Relaxed structures from a DFT study of interstitial Si at the Si core of the Frank partial of vacancy type in SiC (P63mc)

They can include metastable forms and reference structures, such as a clean host or a free molecule. Learned potentials proposed many of the starting structures, and made any amorphous part.

The defect in the dipole's cell (C360Si361, charge +1, net moment 1 μB), relaxed in r2SCAN:
721
Lattice="15.9459 -19.0004 0.0069 16.0182 19.0004 0.1043 0 0 12.3107" pbc="T T T"
Si 21.267 -10.884 0.046
C 15.932 -9.079 0.033
Si 19.465 -8.444 0.049
C 14.186 -6.495 0.048
C 21.251 -8.992 0.052
Si 24.796 -8.033 0.067
C 19.464 -6.56 0.067
Si 15.969 -5.936 0.064
Si 21.212 -5.889 0.078
C 16.013 -4.065 0.094
C 21.21 -4.033 0.095
C 10.702 -3.712 0.064
Si 17.771 -3.445 0.098
Si 22.935 -3.39 0.133
Si 12.539 -3.339 0.095
C 17.844 -1.57 0.126
Si 16.106 -0.937 0.139
Si 19.482 1.549 0.143
C 8.989 2.868 0.117
C 24.693 3.096 0.113
C 14.285 3.412 0.148
C 19.478 3.418 0.118
Si 10.731 3.75 0.147
Si 21.238 3.982 0.108
Si 16.022 4.058 0.132
C 10.689 5.61 0.112
Si 7.123 5.75 0.067
C 16.007 5.932 0.11
Si 12.457 6.38 0.112
Si 17.768 6.57 0.102
C 7.13 7.659 0.067
C 12.467 8.261 0.095
C 17.768 8.462 0.086
Si 10.66 8.689 0.088
Si 15.992 9.079 0.088
C 10.661 10.577 0.072
C 12.68 -1.513 0.171
C 22.988 -1.549 0.209
Si 10.972 -0.869 0.224
Si 21.238 -0.934 0.158
C 16.107 0.929 0.161
C 21.2 0.903 0.15
Si 14.374 1.551 0.187
C 11.038 0.919 0.282
Si 9.219 1.026 0.393
Si 24.251 1.357 0.48
Si 6.364 0.227 1.227
C 7.997 -3.323 1.41
Si 4.467 -2.309 1.427
C 4.506 -0.359 1.355
C 16.807 -16.753 1.487
C 18.629 -14.2 1.527
C 13.242 -14.045 1.516
Si 15.042 -13.491 1.524
C 15.045 -11.575 1.548
C 9.734 -11.106 1.527
Si 13.287 -10.829 1.543
C 7.944 -8.395 1.506
Si 11.51 -8.155 1.542
C 6.164 -5.68 1.482
Si 7.969 -5.23 1.466
C 2.638 -2.905 1.458
Si 0.834 0.324 1.453
C 6.357 2.286 1.483
Si 2.684 2.879 1.48
Si 20.416 -13.517 1.552
C 20.406 -11.587 1.577
Si 18.61 -11 1.566
C 18.595 -9.101 1.583
C 13.262 -8.938 1.558
C 23.926 -8.741 1.606
Si 16.824 -8.463 1.578
Si 22.115 -8.313 1.601
C 16.832 -6.574 1.6
C 22.111 -6.446 1.612
C 11.512 -6.273 1.557
Si 18.594 -5.947 1.61
Si 13.33 -5.838 1.589
Si 23.863 -5.737 1.625
C 18.621 -4.074 1.633
C 13.385 -3.988 1.63
C 23.843 -3.926 1.635
Si 15.165 -3.422 1.638
Si 20.362 -3.421 1.643
Si 9.813 -3.014 1.606
Si 25.479 -2.98 1.623
C 29.129 -2.934 1.598
Si 24.192 -1.134 1.63
C 30.959 -0.308 1.587
C 25.341 0.38 1.563
Si 27.257 0.52 1.577
C 27.386 2.504 1.602
Si 29.212 3.023 1.603
Si 8.041 3.311 1.631
Si 23.866 3.831 1.632
C 8.034 5.223 1.618
C 23.932 5.661 1.624
C 18.639 5.929 1.642
Si 25.758 5.999 1.62
Si 9.779 6.102 1.644
Si 15.123 6.539 1.647
Si 20.415 6.502 1.632
C 9.8 7.988 1.629
Si 7.985 8.377 1.608
C 15.122 8.426 1.63
C 20.419 8.384 1.619
Si 23.995 8.715 1.616
Si 13.329 8.947 1.63
Si 18.656 9.074 1.622
C 13.318 10.851 1.614
C 18.644 10.972 1.609
Si 11.51 11.309 1.608
Si 22.202 11.41 1.605
Si 16.862 11.631 1.609
C 11.492 13.24 1.597
C 16.846 13.553 1.595
Si 13.229 14.091 1.599
Si 18.645 14.17 1.586
Si 15.003 16.753 1.582
C 15.258 -1.557 1.677
C 20.424 -1.56 1.685
Si 13.534 -0.916 1.708
Si 18.681 -0.94 1.676
C 13.557 0.926 1.738
C 18.673 0.925 1.693
Si 22.131 1.528 1.663
Si 16.938 1.563 1.697
C 11.675 3.324 1.697
C 16.886 3.439 1.672
C 22.077 3.379 1.652
Si 13.404 3.993 1.684
Si 18.632 4.054 1.661
C 13.37 5.845 1.654
C 9.944 -1.18 1.792
Si 11.819 1.509 1.796
C 8.761 -0.07 2.043
C 7.285 -0.564 2.614
Si 7.183 -2.515 2.905
Si 3.587 0.304 2.93
C 14.065 -16.696 3.03
Si 15.896 -16.098 3.031
Si 8.845 -7.856 3.045
C 8.828 -5.957 3.023
Si 5.315 -4.952 3.014
C 5.35 -3.008 2.975
C 1.749 -0.327 2.977
C 3.602 2.237 3.009
Si 5.416 2.908 3.032
C 15.925 -14.175 3.058
Si 17.723 -13.557 3.07
Si 12.39 -13.303 3.06
C 17.721 -11.64 3.098
C 12.386 -11.392 3.078
Si 15.945 -10.974 3.092
Si 21.267 -10.887 3.125
Si 10.639 -10.574 3.069
C 15.932 -9.079 3.111
C 21.251 -8.999 3.133
C 10.598 -8.685 3.076
Si 14.173 -8.372 3.103
Si 19.469 -8.441 3.128
C 19.473 -6.552 3.145
C 14.186 -6.495 3.126
Si 15.969 -5.936 3.142
Si 10.655 -5.577 3.096
C 10.701 -3.713 3.141
C 26.494 -3.325 3.15
Si 28.18 -2.332 3.135
C 28.125 -0.278 3.106
Si 30.01 0.352 3.115
Si 24.584 1.227 3.093
C 24.705 3.077 3.133
Si 26.561 3.318 3.144
C 5.391 4.873 3.084
Si 7.123 5.749 3.145
C 7.131 7.658 3.145
C 10.668 10.57 3.15
C 21.304 10.843 3.147
Si 19.54 11.583 3.145
C 14.151 13.496 3.139
C 19.531 13.503 3.128
Si 15.938 14.185 3.133
C 15.919 16.113 3.12
Si 17.746 16.748 3.101
Si 24.802 -8.047 3.153
C 24.805 -6.178 3.157
Si 21.226 -5.876 3.153
Si 26.521 -5.261 3.154
C 16.012 -4.066 3.172
C 21.239 -4.009 3.167
Si 17.77 -3.444 3.176
Si 12.537 -3.34 3.173
Si 22.978 -3.335 3.165
C 17.838 -1.571 3.207
C 12.677 -1.514 3.248
C 23.137 -1.437 3.163
Si 16.104 -0.938 3.219
Si 21.34 -0.918 3.193
C 16.11 0.928 3.238
C 21.305 0.915 3.231
Si 19.544 1.549 3.221
C 8.989 2.868 3.195
C 14.287 3.412 3.226
C 19.487 3.419 3.2
Si 10.731 3.75 3.225
Si 21.24 3.989 3.194
Si 16.024 4.058 3.21
C 26.607 5.238 3.156
C 10.69 5.61 3.19
C 21.275 5.85 3.176
C 16.008 5.931 3.188
Si 23.07 6.339 3.159
Si 12.458 6.378 3.19
Si 17.768 6.57 3.179
C 23.076 8.207 3.157
C 12.47 8.258 3.173
C 17.769 8.462 3.164
Si 10.664 8.685 3.166
Si 21.32 8.954 3.157
Si 15.992 9.079 3.166
C 15.976 10.982 3.151
Si 14.178 11.554 3.151
Si 10.97 -0.869 3.301
Si 14.376 1.551 3.265
C 11.036 0.919 3.36
Si 9.217 1.026 3.471
Si 6.365 0.227 4.305
C 4.507 -0.36 4.433
Si 7.969 -5.23 4.545
C 7.997 -3.323 4.488
C 2.638 -2.906 4.536
Si 4.467 -2.309 4.505
Si 0.819 0.322 4.524
C 25.379 0.403 4.532
C 16.801 -16.755 4.563
C 18.627 -14.201 4.605
C 13.244 -14.043 4.593
Si 15.042 -13.491 4.602
Si 20.414 -13.519 4.63
C 15.045 -11.575 4.626
C 9.733 -11.105 4.604
Si 18.61 -11 4.643
Si 13.288 -10.828 4.621
C 13.262 -8.938 4.636
C 7.945 -8.391 4.586
Si 11.51 -8.154 4.621
C 11.512 -6.272 4.636
C 6.164 -5.68 4.56
C 30.929 -0.31 4.65
Si 27.261 0.513 4.632
C 6.357 2.286 4.561
Si 2.681 2.877 4.557
C 20.405 -11.589 4.656
C 18.596 -9.1 4.66
C 23.925 -8.747 4.687
Si 16.825 -8.462 4.655
Si 22.117 -8.311 4.677
C 16.835 -6.573 4.677
C 22.114 -6.442 4.689
Si 18.599 -5.943 4.686
Si 13.329 -5.838 4.667
Si 23.863 -5.721 4.691
C 18.631 -4.068 4.707
C 13.384 -3.988 4.707
C 23.841 -3.901 4.695
Si 15.163 -3.423 4.714
Si 20.379 -3.409 4.706
Si 9.813 -3.014 4.684
Si 25.49 -2.973 4.692
C 29.122 -2.935 4.674
C 20.47 -1.546 4.723
Si 24.224 -1.102 4.668
Si 18.709 -0.941 4.735
C 27.39 2.513 4.672
Si 29.21 3.025 4.677
Si 8.041 3.311 4.709
C 22.097 3.35 4.726
C 16.889 3.438 4.749
Si 23.878 3.804 4.674
Si 18.634 4.053 4.737
C 8.034 5.223 4.696
C 23.935 5.647 4.683
C 13.37 5.845 4.732
C 18.638 5.929 4.72
Si 25.758 6 4.696
Si 9.78 6.102 4.722
Si 15.123 6.539 4.725
Si 20.412 6.507 4.711
C 9.801 7.988 4.707
Si 7.985 8.374 4.687
C 15.123 8.425 4.708
C 20.417 8.388 4.698
Si 23.995 8.722 4.696
Si 13.331 8.945 4.708
Si 18.655 9.075 4.7
C 13.32 10.847 4.693
C 18.643 10.973 4.687
Si 11.513 11.304 4.69
Si 22.202 11.411 4.684
Si 16.861 11.631 4.687
C 11.497 13.225 4.685
C 16.846 13.553 4.673
Si 13.225 14.09 4.678
Si 18.645 14.17 4.664
Si 14.991 16.752 4.657
C 15.251 -1.558 4.752
Si 13.529 -0.916 4.784
C 13.555 0.926 4.813
C 18.697 0.924 4.757
Si 22.217 1.495 4.806
Si 16.951 1.561 4.766
C 11.674 3.325 4.775
Si 13.404 3.993 4.761
C 9.943 -1.18 4.87
Si 11.818 1.509 4.872
C 8.761 -0.071 5.122
C 7.285 -0.564 5.692
Si 24.51 1.26 5.907
Si 7.183 -2.515 5.982
C 1.744 -0.327 6.048
Si 3.585 0.304 6.005
C 14.063 -16.696 6.106
Si 15.894 -16.099 6.107
C 15.924 -14.175 6.136
Si 17.723 -13.557 6.147
Si 12.39 -13.303 6.136
Si 10.639 -10.576 6.147
Si 8.845 -7.856 6.125
C 8.829 -5.957 6.102
Si 5.316 -4.952 6.092
C 5.35 -3.008 6.053
C 3.601 2.236 6.086
Si 5.415 2.908 6.109
C 17.72 -11.639 6.176
C 12.386 -11.392 6.156
Si 15.944 -10.974 6.17
Si 21.267 -10.886 6.203
C 15.932 -9.079 6.188
C 21.251 -8.997 6.21
C 10.598 -8.686 6.154
Si 14.173 -8.373 6.181
Si 19.469 -8.439 6.204
Si 24.8 -8.041 6.227
C 19.473 -6.551 6.223
C 14.186 -6.495 6.203
C 24.801 -6.169 6.23
Si 15.969 -5.936 6.218
Si 21.226 -5.873 6.226
Si 10.655 -5.577 6.174
Si 26.519 -5.255 6.23
C 16.013 -4.066 6.247
C 21.239 -4.006 6.24
C 10.701 -3.713 6.22
Si 17.771 -3.444 6.246
Si 22.976 -3.326 6.223
C 26.489 -3.316 6.235
Si 28.177 -2.327 6.21
C 23.131 -1.433 6.211
C 28.123 -0.276 6.178
Si 30.005 0.353 6.187
C 24.705 3.086 6.183
Si 26.555 3.319 6.21
C 5.391 4.873 6.161
C 26.609 5.239 6.231
Si 7.123 5.749 6.223
C 21.276 5.844 6.247
Si 23.074 6.327 6.227
C 7.13 7.658 6.224
C 23.078 8.198 6.232
C 17.768 8.462 6.242
Si 10.663 8.687 6.244
Si 21.322 8.952 6.235
Si 15.992 9.079 6.244
C 10.666 10.573 6.231
C 21.305 10.841 6.225
C 15.975 10.982 6.23
Si 14.178 11.555 6.229
Si 19.54 11.582 6.223
C 14.151 13.497 6.219
C 19.531 13.502 6.206
Si 15.937 14.185 6.21
C 15.917 16.114 6.194
Si 17.744 16.748 6.177
Si 12.537 -3.34 6.25
C 17.839 -1.57 6.263
C 12.677 -1.514 6.327
Si 16.104 -0.937 6.285
Si 21.332 -0.92 6.26
C 16.11 0.928 6.305
C 21.274 0.911 6.324
Si 19.53 1.548 6.3
Si 14.375 1.551 6.337
C 8.989 2.868 6.273
C 14.286 3.412 6.302
C 19.487 3.418 6.276
Si 10.731 3.75 6.303
Si 21.244 3.984 6.259
Si 16.024 4.058 6.285
C 10.69 5.61 6.268
C 16.007 5.932 6.265
Si 12.457 6.379 6.268
Si 17.768 6.57 6.256
C 12.469 8.259 6.25
Si 10.97 -0.869 6.38
C 11.036 0.919 6.437
Si 9.218 1.026 6.548
Si 6.364 0.227 7.382
C 25.286 0.428 7.406
C 4.505 -0.359 7.509
C 16.804 -16.753 7.639
C 6.165 -5.681 7.638
Si 7.969 -5.23 7.623
C 7.997 -3.323 7.566
C 2.638 -2.905 7.612
Si 4.466 -2.309 7.582
Si 0.826 0.324 7.597
C 6.357 2.286 7.638
Si 2.682 2.878 7.634
C 18.628 -14.2 7.682
C 13.241 -14.045 7.671
Si 15.041 -13.491 7.679
Si 20.415 -13.517 7.708
C 15.044 -11.575 7.704
C 20.405 -11.587 7.734
C 9.733 -11.112 7.682
Si 18.61 -10.999 7.72
Si 13.287 -10.83 7.699
C 18.595 -9.1 7.737
C 13.263 -8.939 7.714
Si 16.824 -8.463 7.732
C 7.944 -8.397 7.664
Si 11.51 -8.155 7.699
C 11.512 -6.273 7.714
Si 13.33 -5.838 7.744
Si 24.194 -1.095 7.717
C 30.943 -0.307 7.717
Si 27.217 0.533 7.668
C 27.381 2.507 7.743
Si 23.875 3.8 7.733
Si 18.645 14.17 7.741
Si 14.996 16.754 7.732
C 23.925 -8.739 7.766
Si 22.115 -8.307 7.753
C 16.832 -6.574 7.754
C 22.112 -6.438 7.765
Si 18.595 -5.946 7.762
Si 23.859 -5.716 7.76
C 18.621 -4.074 7.782
C 13.386 -3.988 7.785
C 23.836 -3.898 7.763
Si 15.166 -3.422 7.791
Si 20.362 -3.419 7.773
Si 9.813 -3.014 7.762
Si 25.476 -2.957 7.768
C 29.123 -2.929 7.752
C 15.259 -1.557 7.827
C 20.422 -1.56 7.77
Si 18.678 -0.941 7.797
C 18.665 0.924 7.828
Si 16.933 1.563 7.84
Si 29.208 3.022 7.751
Si 8.041 3.311 7.787
C 16.885 3.439 7.825
C 22.085 3.359 7.803
Si 13.403 3.993 7.838
Si 18.631 4.055 7.812
C 8.034 5.223 7.774
C 23.936 5.638 7.757
C 13.369 5.846 7.81
C 18.638 5.929 7.796
Si 25.76 5.991 7.773
Si 9.779 6.102 7.799
Si 15.122 6.539 7.802
Si 20.415 6.501 7.787
C 9.799 7.989 7.785
Si 7.984 8.378 7.765
C 15.121 8.427 7.786
C 20.419 8.383 7.776
Si 23.995 8.712 7.774
Si 13.328 8.947 7.786
Si 18.656 9.073 7.778
C 13.317 10.852 7.771
C 18.644 10.972 7.765
Si 11.509 11.311 7.77
Si 22.203 11.409 7.762
Si 16.862 11.631 7.765
C 11.492 13.242 7.77
C 16.846 13.553 7.751
Si 13.227 14.095 7.756
C 9.944 -1.18 7.948
Si 13.534 -0.916 7.861
C 13.556 0.926 7.888
Si 11.819 1.509 7.949
Si 22.116 1.512 7.894
C 11.674 3.324 7.852
C 8.761 -0.07 8.199
Si 24.397 1.28 8.745
C 7.285 -0.564 8.77
C 5.35 -3.008 9.131
Si 7.183 -2.515 9.06
C 1.744 -0.325 9.126
Si 3.586 0.305 9.083
C 14.068 -16.689 9.183
Si 15.901 -16.094 9.184
C 15.927 -14.172 9.213
Si 17.725 -13.556 9.224
Si 12.387 -13.308 9.213
C 12.383 -11.396 9.233
Si 15.945 -10.973 9.247
Si 10.636 -10.582 9.225
C 10.598 -8.69 9.232
Si 8.845 -7.858 9.202
C 8.829 -5.958 9.179
Si 5.316 -4.953 9.169
C 22.999 -1.479 9.229
C 28.155 -0.26 9.238
Si 30.036 0.361 9.247
C 3.601 2.237 9.163
Si 5.416 2.908 9.187
C 5.391 4.873 9.239
C 17.721 -11.639 9.253
Si 21.267 -10.883 9.281
C 15.932 -9.079 9.265
C 21.251 -8.991 9.289
Si 14.173 -8.373 9.258
Si 19.467 -8.441 9.282
Si 24.795 -8.03 9.308
C 19.467 -6.555 9.301
C 14.186 -6.495 9.281
C 24.794 -6.147 9.311
Si 15.969 -5.936 9.296
Si 21.217 -5.878 9.302
Si 10.655 -5.577 9.252
Si 26.513 -5.245 9.314
C 16.013 -4.065 9.325
C 21.218 -4.018 9.315
C 10.702 -3.712 9.297
Si 17.771 -3.445 9.326
Si 12.539 -3.339 9.328
Si 22.938 -3.344 9.271
C 26.473 -3.263 9.32
Si 28.196 -2.312 9.288
C 17.844 -1.571 9.347
Si 21.235 -0.937 9.304
C 24.704 3.046 9.252
Si 26.553 3.297 9.283
Si 21.24 3.98 9.343
C 26.605 5.22 9.311
C 10.689 5.611 9.346
Si 7.123 5.75 9.301
C 21.275 5.838 9.329
C 16.007 5.932 9.343
Si 23.078 6.306 9.311
Si 12.456 6.38 9.345
Si 17.767 6.571 9.334
C 7.13 7.66 9.301
C 23.079 8.184 9.312
C 12.467 8.262 9.328
C 17.768 8.462 9.319
Si 10.659 8.69 9.321
Si 21.324 8.947 9.312
Si 15.992 9.079 9.321
C 10.66 10.579 9.308
C 21.306 10.838 9.302
C 15.975 10.983 9.307
Si 14.178 11.556 9.306
Si 19.541 11.581 9.3
C 14.153 13.499 9.295
C 19.532 13.502 9.283
Si 15.939 14.187 9.288
C 15.919 16.116 9.272
Si 17.746 16.749 9.255
C 12.681 -1.513 9.404
Si 16.106 -0.937 9.366
C 16.103 0.929 9.385
C 21.201 0.897 9.38
Si 14.372 1.551 9.416
Si 19.48 1.551 9.371
C 8.989 2.868 9.351
C 14.285 3.412 9.38
C 19.479 3.419 9.353
Si 10.731 3.75 9.38
Si 16.021 4.059 9.363
Si 10.972 -0.869 9.457
C 11.038 0.919 9.515
Si 9.219 1.026 9.626
Si 6.364 0.227 10.459
Si 25.374 0.207 10.483
C 7.997 -3.323 10.643
C 4.506 -0.359 10.587
C 16.805 -16.751 10.718
C 13.25 -14.033 10.75
C 7.945 -8.398 10.74
C 6.165 -5.681 10.715
Si 7.969 -5.23 10.7
C 2.639 -2.905 10.69
Si 4.467 -2.309 10.66
Si 0.827 0.326 10.677
C 6.358 2.286 10.716
Si 2.684 2.88 10.712
C 18.629 -14.199 10.76
Si 15.048 -13.484 10.757
Si 20.416 -13.517 10.785
C 15.047 -11.571 10.781
C 20.405 -11.587 10.81
C 9.728 -11.122 10.76
Si 18.61 -11 10.798
Si 13.287 -10.83 10.776
C 18.594 -9.102 10.815
C 13.263 -8.939 10.791
C 23.924 -8.738 10.84
Si 16.824 -8.463 10.81
Si 22.119 -8.298 10.831
Si 11.51 -8.155 10.775
C 16.831 -6.574 10.832
C 22.118 -6.418 10.843
C 11.513 -6.273 10.79
Si 18.593 -5.947 10.841
Si 13.33 -5.837 10.822
Si 23.867 -5.68 10.844
Si 9.813 -3.014 10.839
Si 25.492 -2.904 10.849
C 29.129 -2.926 10.828
C 30.939 -0.303 10.803
C 27.407 2.537 10.841
Si 29.233 3.048 10.836
Si 23.879 3.723 10.837
C 23.934 5.589 10.841
Si 7.983 8.379 10.842
Si 23.995 8.711 10.85
C 13.318 10.851 10.848
C 18.643 10.972 10.842
Si 11.511 11.311 10.844
Si 22.203 11.408 10.839
Si 16.862 11.631 10.842
C 11.495 13.239 10.838
C 16.847 13.554 10.828
Si 13.23 14.094 10.832
Si 18.646 14.17 10.819
Si 15.002 16.757 10.811
C 18.621 -4.073 10.863
C 13.386 -3.988 10.863
C 23.835 -3.805 10.852
Si 15.166 -3.422 10.87
Si 20.365 -3.424 10.865
C 15.26 -1.557 10.908
C 20.441 -1.559 10.885
Si 23.637 -1.124 10.895
Si 13.535 -0.916 10.94
Si 18.682 -0.943 10.893
Si 27.522 0.57 10.855
C 18.652 0.922 10.912
Si 22.044 1.466 10.915
Si 16.924 1.562 10.922
Si 8.041 3.311 10.864
C 11.675 3.324 10.93
C 22.085 3.309 10.88
C 16.882 3.439 10.903
Si 13.404 3.993 10.916
Si 18.626 4.056 10.891
C 8.034 5.223 10.851
C 13.369 5.846 10.887
C 18.637 5.93 10.874
Si 25.752 5.976 10.851
Si 9.779 6.103 10.877
Si 15.123 6.539 10.88
Si 20.412 6.503 10.864
C 9.798 7.99 10.862
C 15.122 8.427 10.863
C 20.417 8.384 10.852
Si 13.328 8.947 10.863
Si 18.656 9.074 10.855
C 9.945 -1.18 11.026
C 13.557 0.927 10.969
Si 11.819 1.509 11.028
C 23.741 0.726 11.169
C 8.762 -0.07 11.277
C 7.285 -0.564 11.847
Si 7.183 -2.515 12.137
Si 5.316 -4.952 12.247
C 5.35 -3.008 12.208
C 1.745 -0.325 12.206
Si 3.587 0.305 12.161
C 3.602 2.238 12.242
C 14.076 -16.689 12.266
Si 15.905 -16.092 12.265
C 15.928 -14.171 12.292
Si 17.726 -13.555 12.303
Si 12.387 -13.305 12.293
C 17.722 -11.638 12.331
C 12.384 -11.394 12.311
Si 15.946 -10.972 12.326
Si 10.637 -10.58 12.3
C 10.598 -8.689 12.307
Si 14.173 -8.373 12.336
Si 8.845 -7.857 12.278
C 8.829 -5.958 12.256
Si 10.655 -5.577 12.329
Si 5.416 2.909 12.264
C 5.392 4.873 12.316
Si 17.747 16.749 12.333
C 24.795 -6.15 12.377
Si 26.514 -5.248 12.376
C 26.479 -3.26 12.373
Si 28.208 -2.317 12.373
C 28.212 -0.269 12.394
Si 30.062 0.359 12.373
Si 26.546 3.307 12.395
C 26.606 5.227 12.39
C 21.274 5.84 12.398
Si 23.076 6.311 12.382
C 23.079 8.188 12.385
Si 21.323 8.948 12.388
C 21.305 10.839 12.379
C 15.976 10.982 12.384
Si 14.178 11.556 12.383
Si 19.541 11.581 12.378
C 14.153 13.498 12.372
C 19.532 13.502 12.361
Si 15.94 14.186 12.365
C 15.92 16.116 12.35
